Relaxed structures from a DFT study of CCH2CH2C adsorbed on Ir(211) precovered with 3.7 O per nm²

They can include metastable forms and reference structures, such as a clean host or a free molecule. Learned potentials proposed many of the starting structures, and made any amorphous part.

A slab (C4H4Ir72O4), relaxed in rev-vdW-DF2 with the first 36 atoms held:
84
Lattice="10.5678 0 0 -2.1136 10.3543 0 0 0 25" pbc="T T F"
Ir 9.511 0.863 6
Ir 7.397 2.589 6
Ir 5.284 4.314 6
Ir 3.17 6.04 6
Ir 1.057 7.766 6
Ir -1.057 9.492 6
Ir 3.523 0 6.788
Ir 1.409 1.726 6.788
Ir -0.705 3.451 6.788
Ir 7.75 5.177 6.788
Ir 5.636 6.903 6.788
Ir 3.523 8.629 6.788
Ir 5.988 0.863 7.575
Ir 3.875 2.589 7.575
Ir 1.761 4.314 7.575
Ir -0.352 6.04 7.575
Ir 8.102 7.766 7.575
Ir 5.988 9.492 7.575
Ir 0 0 8.363
Ir 8.454 1.726 8.363
Ir 6.341 3.451 8.363
Ir 4.227 5.177 8.363
Ir 2.114 6.903 8.363
Ir 0 8.629 8.363
Ir 2.466 0.863 9.151
Ir 0.352 2.589 9.151
Ir 8.806 4.314 9.151
Ir 6.693 6.04 9.151
Ir 4.579 7.766 9.151
Ir 2.466 9.492 9.151
Ir 7.045 0 9.938
Ir 4.932 1.726 9.938
Ir 2.818 3.451 9.938
Ir 0.705 5.177 9.938
Ir -1.409 6.903 9.938
Ir 7.045 8.629 9.938
Ir 9.495 0.845 10.696
Ir 7.387 2.568 10.716
Ir 5.269 4.296 10.73
Ir 3.152 6.026 10.716
Ir 1.042 7.746 10.696
Ir -1.055 9.493 10.698
Ir 7.743 5.151 11.441
Ir 5.612 6.891 11.441
Ir 1.386 1.709 11.464
Ir 9.84 3.435 11.478
Ir 3.511 8.603 11.478
Ir 1.397 10.329 11.464
Ir 8.118 7.785 12.233
Ir 5.986 0.886 12.294
Ir 3.876 2.591 12.298
Ir 1.784 4.316 12.294
Ir -0.352 6.048 12.284
Ir 5.996 9.493 12.284
Ir -0.001 0.009 13.117
Ir 8.485 1.703 13.09
Ir 2.085 6.929 13.09
Ir 0.009 8.629 13.116
Ir 6.335 3.407 13.203
Ir 4.184 5.163 13.203
Ir 2.425 0.812 13.754
Ir 0.327 2.554 13.775
Ir 6.724 6.078 13.77
Ir 2.437 9.46 13.775
Ir 8.826 4.332 13.909
Ir 4.593 7.789 13.909
Ir 0.624 5.179 14.59
Ir -1.318 6.907 14.62
Ir 7.031 8.719 14.62
Ir 4.949 10.276 14.59
Ir 4.823 1.683 14.656
Ir 2.798 3.336 14.656
C 7.02 4.386 14.86
C 5.007 6.03 14.86
O 6.258 1.01 15.889
O 1.852 4.608 15.888
O 8.328 8.043 15.857
O 3.874 2.587 16.097
C 6.444 4.489 16.249
C 5.223 5.486 16.249
H 6.156 3.502 16.642
H 4.313 5.005 16.641
H 7.234 4.887 16.909
H 5.454 6.338 16.91

A slab (C4H4Ir72O4), relaxed in rev-vdW-DF2 with the first 36 atoms held:
84
Lattice="10.5678 0 0 -2.1136 10.3543 0 0 0 25" pbc="T T F"
Ir 9.511 0.863 6
Ir 7.397 2.589 6
Ir 5.284 4.314 6
Ir 3.17 6.04 6
Ir 1.057 7.766 6
Ir -1.057 9.492 6
Ir 3.523 0 6.788
Ir 1.409 1.726 6.788
Ir -0.705 3.451 6.788
Ir 7.75 5.177 6.788
Ir 5.636 6.903 6.788
Ir 3.523 8.629 6.788
Ir 5.988 0.863 7.575
Ir 3.875 2.589 7.575
Ir 1.761 4.314 7.575
Ir -0.352 6.04 7.575
Ir 8.102 7.766 7.575
Ir 5.988 9.492 7.575
Ir 0 0 8.363
Ir 8.454 1.726 8.363
Ir 6.341 3.451 8.363
Ir 4.227 5.177 8.363
Ir 2.114 6.903 8.363
Ir 0 8.629 8.363
Ir 2.466 0.863 9.151
Ir 0.352 2.589 9.151
Ir 8.806 4.314 9.151
Ir 6.693 6.04 9.151
Ir 4.579 7.766 9.151
Ir 2.466 9.492 9.151
Ir 7.045 0 9.938
Ir 4.932 1.726 9.938
Ir 2.818 3.451 9.938
Ir 0.705 5.177 9.938
Ir -1.409 6.903 9.938
Ir 7.045 8.629 9.938
Ir 9.494 0.843 10.697
Ir 7.384 2.563 10.709
Ir 5.262 4.302 10.71
Ir 3.159 6.02 10.714
Ir 1.04 7.744 10.698
Ir -1.076 9.48 10.713
Ir 1.392 1.713 11.461
Ir 9.851 3.438 11.467
Ir 7.724 5.147 11.46
Ir 5.631 6.889 11.459
Ir 3.506 8.598 11.473
Ir 1.39 10.331 11.468
Ir 5.991 0.873 12.28
Ir 3.885 2.591 12.28
Ir 1.78 4.331 12.318
Ir -0.359 6.047 12.278
Ir 8.103 7.771 12.289
Ir 6.013 9.507 12.268
Ir 0 0.036 13.126
Ir 8.488 1.74 13.127
Ir 6.344 3.417 13.087
Ir 2.094 6.931 13.067
Ir -0.003 8.616 13.107
Ir 4.221 5.179 13.176
Ir 2.438 0.802 13.749
Ir 0.351 2.595 13.778
Ir 8.758 4.29 13.757
Ir 6.732 6.014 13.84
Ir 2.435 9.483 13.769
Ir 4.595 7.847 13.862
Ir 4.852 1.728 14.645
Ir 7.015 8.719 14.602
Ir 4.96 10.307 14.585
Ir 2.784 3.421 14.676
Ir 0.738 5.193 14.694
Ir -1.361 6.836 14.652
C 4.982 6.109 14.837
C 2.395 5.043 15.643
O 6.265 1.032 15.891
O 8.242 8.114 15.879
O 3.959 2.667 16.071
O -0.198 6.246 16.064
C 4.701 5.783 16.271
H 5.078 4.769 16.486
C 3.187 5.836 16.6
H 2.815 6.874 16.625
H 5.244 6.493 16.918
H 3.024 5.402 17.605

A slab (C4H4Ir72O4), relaxed in rev-vdW-DF2 with the first 36 atoms held:
84
Lattice="10.5678 0 0 -2.1136 10.3543 0 0 0 25" pbc="T T F"
Ir 9.511 0.863 6
Ir 7.397 2.589 6
Ir 5.284 4.314 6
Ir 3.17 6.04 6
Ir 1.057 7.766 6
Ir -1.057 9.492 6
Ir 3.523 0 6.788
Ir 1.409 1.726 6.788
Ir -0.705 3.451 6.788
Ir 7.75 5.177 6.788
Ir 5.636 6.903 6.788
Ir 3.523 8.629 6.788
Ir 5.988 0.863 7.575
Ir 3.875 2.589 7.575
Ir 1.761 4.314 7.575
Ir -0.352 6.04 7.575
Ir 8.102 7.766 7.575
Ir 5.988 9.492 7.575
Ir 0 0 8.363
Ir 8.454 1.726 8.363
Ir 6.341 3.451 8.363
Ir 4.227 5.177 8.363
Ir 2.114 6.903 8.363
Ir 0 8.629 8.363
Ir 2.466 0.863 9.151
Ir 0.352 2.589 9.151
Ir 8.806 4.314 9.151
Ir 6.693 6.04 9.151
Ir 4.579 7.766 9.151
Ir 2.466 9.492 9.151
Ir 7.045 0 9.938
Ir 4.932 1.726 9.938
Ir 2.818 3.451 9.938
Ir 0.705 5.177 9.938
Ir -1.409 6.903 9.938
Ir 7.045 8.629 9.938
Ir 9.498 0.851 10.707
Ir 7.38 2.565 10.707
Ir 5.272 4.3 10.731
Ir 3.151 6.018 10.707
Ir 1.048 7.751 10.707
Ir -1.057 9.492 10.695
Ir 7.743 5.156 11.441
Ir 5.617 6.892 11.441
Ir 1.385 1.708 11.476
Ir 9.834 3.435 11.465
Ir 3.513 8.597 11.464
Ir 1.397 10.327 11.476
Ir 5.999 0.881 12.303
Ir 3.884 2.6 12.263
Ir 1.777 4.328 12.302
Ir -0.362 6.048 12.282
Ir 8.112 7.778 12.272
Ir 5.999 9.483 12.282
Ir 10.563 0.004 13.108
Ir 8.477 1.716 13.083
Ir 2.099 6.924 13.083
Ir 0.005 8.625 13.108
Ir 6.328 3.408 13.218
Ir 4.187 5.156 13.218
Ir 2.421 0.808 13.764
Ir 0.35 2.623 13.787
Ir 6.717 6.069 13.779
Ir 2.5 9.496 13.787
Ir 8.771 4.285 13.874
Ir 4.558 7.725 13.874
Ir 4.919 1.585 14.627
Ir 2.684 3.411 14.628
Ir 0.7 5.096 14.598
Ir 4.852 10.334 14.598
Ir -1.392 7.018 14.658
Ir 7.156 8.668 14.658
C 7.012 4.386 14.88
C 5.008 6.023 14.88
O 3.945 2.675 15.871
O 0.009 6.257 15.892
O 6.13 9.89 15.89
O 8.232 7.925 16.097
C 6.454 4.503 16.274
C 5.236 5.504 16.275
H 6.166 3.521 16.681
H 4.329 5.035 16.687
H 7.252 4.91 16.92
H 5.484 6.367 16.916

A slab (C4H4Ir72O4), relaxed in rev-vdW-DF2 with the first 36 atoms held:
84
Lattice="10.5678 0 0 -2.1136 10.3543 0 0 0 25" pbc="T T F"
Ir 9.511 0.863 6
Ir 7.397 2.589 6
Ir 5.284 4.314 6
Ir 3.17 6.04 6
Ir 1.057 7.766 6
Ir -1.057 9.492 6
Ir 3.523 0 6.788
Ir 1.409 1.726 6.788
Ir -0.705 3.451 6.788
Ir 7.75 5.177 6.788
Ir 5.636 6.903 6.788
Ir 3.523 8.629 6.788
Ir 5.988 0.863 7.575
Ir 3.875 2.589 7.575
Ir 1.761 4.314 7.575
Ir -0.352 6.04 7.575
Ir 8.102 7.766 7.575
Ir 5.988 9.492 7.575
Ir 0 0 8.363
Ir 8.454 1.726 8.363
Ir 6.341 3.451 8.363
Ir 4.227 5.177 8.363
Ir 2.114 6.903 8.363
Ir 0 8.629 8.363
Ir 2.466 0.863 9.151
Ir 0.352 2.589 9.151
Ir 8.806 4.314 9.151
Ir 6.693 6.04 9.151
Ir 4.579 7.766 9.151
Ir 2.466 9.492 9.151
Ir 7.045 0 9.938
Ir 4.932 1.726 9.938
Ir 2.818 3.451 9.938
Ir 0.705 5.177 9.938
Ir -1.409 6.903 9.938
Ir 7.045 8.629 9.938
Ir 9.496 0.852 10.71
Ir 7.383 2.571 10.697
Ir 5.276 4.294 10.706
Ir 3.147 6.029 10.717
Ir 1.054 7.744 10.716
Ir -1.068 9.475 10.7
Ir 3.532 8.626 11.446
Ir 1.381 1.711 11.491
Ir 9.85 3.437 11.466
Ir 7.746 5.154 11.489
Ir 5.615 6.868 11.455
Ir 1.393 10.323 11.475
Ir 5.998 0.866 12.273
Ir 3.886 2.6 12.252
Ir 1.784 4.319 12.286
Ir -0.356 6.067 12.285
Ir 8.096 7.774 12.287
Ir 5.995 9.487 12.282
Ir 8.438 1.724 13.087
Ir 6.37 3.458 13.126
Ir 4.226 5.151 13.098
Ir -0.011 8.648 13.073
Ir 8.449 10.352 13.099
Ir 2.111 6.899 13.173
Ir 2.432 0.834 13.773
Ir 0.361 2.508 13.838
Ir 8.753 4.297 13.846
Ir 6.657 6.004 13.757
Ir 4.623 7.727 13.83
Ir 2.478 9.555 13.861
Ir 7.027 0.058 14.593
Ir 4.993 1.675 14.609
Ir 2.778 3.459 14.625
Ir 0.685 5.144 14.606
Ir -1.367 6.973 14.705
Ir 7.086 8.578 14.661
C 2.882 7.816 14.835
O -0.547 3.589 15.305
C 0.316 6.717 15.633
O 4.061 2.785 15.866
O 6.103 9.827 15.913
O 8.236 7.957 16.085
C 2.609 7.479 16.267
H 2.987 6.46 16.464
C 1.099 7.538 16.58
H 0.734 8.579 16.566
H 3.155 8.178 16.923
H 0.916 7.14 17.596

A slab (C4H4Ir72O4), relaxed in rev-vdW-DF2 with the first 36 atoms held:
84
Lattice="10.5678 0 0 -2.1136 10.3543 0 0 0 25" pbc="T T F"
Ir 9.511 0.863 6
Ir 7.397 2.589 6
Ir 5.284 4.314 6
Ir 3.17 6.04 6
Ir 1.057 7.766 6
Ir -1.057 9.492 6
Ir 3.523 0 6.788
Ir 1.409 1.726 6.788
Ir -0.705 3.451 6.788
Ir 7.75 5.177 6.788
Ir 5.636 6.903 6.788
Ir 3.523 8.629 6.788
Ir 5.988 0.863 7.575
Ir 3.875 2.589 7.575
Ir 1.761 4.314 7.575
Ir -0.352 6.04 7.575
Ir 8.102 7.766 7.575
Ir 5.988 9.492 7.575
Ir 0 0 8.363
Ir 8.454 1.726 8.363
Ir 6.341 3.451 8.363
Ir 4.227 5.177 8.363
Ir 2.114 6.903 8.363
Ir 0 8.629 8.363
Ir 2.466 0.863 9.151
Ir 0.352 2.589 9.151
Ir 8.806 4.314 9.151
Ir 6.693 6.04 9.151
Ir 4.579 7.766 9.151
Ir 2.466 9.492 9.151
Ir 7.045 0 9.938
Ir 4.932 1.726 9.938
Ir 2.818 3.451 9.938
Ir 0.705 5.177 9.938
Ir -1.409 6.903 9.938
Ir 7.045 8.629 9.938
Ir 9.494 0.839 10.695
Ir 7.39 2.566 10.715
Ir 5.269 4.3 10.701
Ir 3.15 6.028 10.708
Ir 1.059 7.732 10.723
Ir -1.071 9.473 10.709
Ir 1.393 1.705 11.467
Ir 9.853 3.428 11.46
Ir 7.734 5.157 11.465
Ir 5.608 6.884 11.468
Ir 3.503 8.607 11.476
Ir 1.386 10.319 11.454
Ir 5.989 0.866 12.301
Ir 3.882 2.587 12.265
Ir 1.762 4.335 12.273
Ir -0.354 6.046 12.278
Ir 8.122 7.769 12.276
Ir 5.999 9.52 12.27
Ir 0.016 0.025 13.119
Ir 8.497 1.727 13.115
Ir 6.324 3.448 13.106
Ir 4.266 5.165 13.061
Ir 0 8.605 13.097
Ir 2.206 6.854 13.439
Ir 8.731 4.26 13.749
Ir 2.445 0.808 13.755
Ir 0.363 2.587 13.778
Ir 6.696 6.011 13.769
Ir 4.702 7.843 13.879
Ir 2.438 9.564 13.851
Ir 7.187 0.018 14.613
Ir 2.78 3.509 14.604
Ir 0.609 5.082 14.629
Ir 7.052 8.654 14.587
Ir 4.818 1.798 14.654
Ir 9.159 6.829 14.658
C 2.978 8.028 14.955
C 2.54 5.467 15.097
O 6.323 1.135 15.834
O 8.206 8.056 15.939
O 3.972 2.873 16.02
O -0.296 6.058 16.054
H 4.175 5.907 16.405
C 3.085 6.075 16.363
C 2.773 7.58 16.363
H 1.72 7.75 16.645
H 3.417 8.142 17.058
H 2.635 5.56 17.229
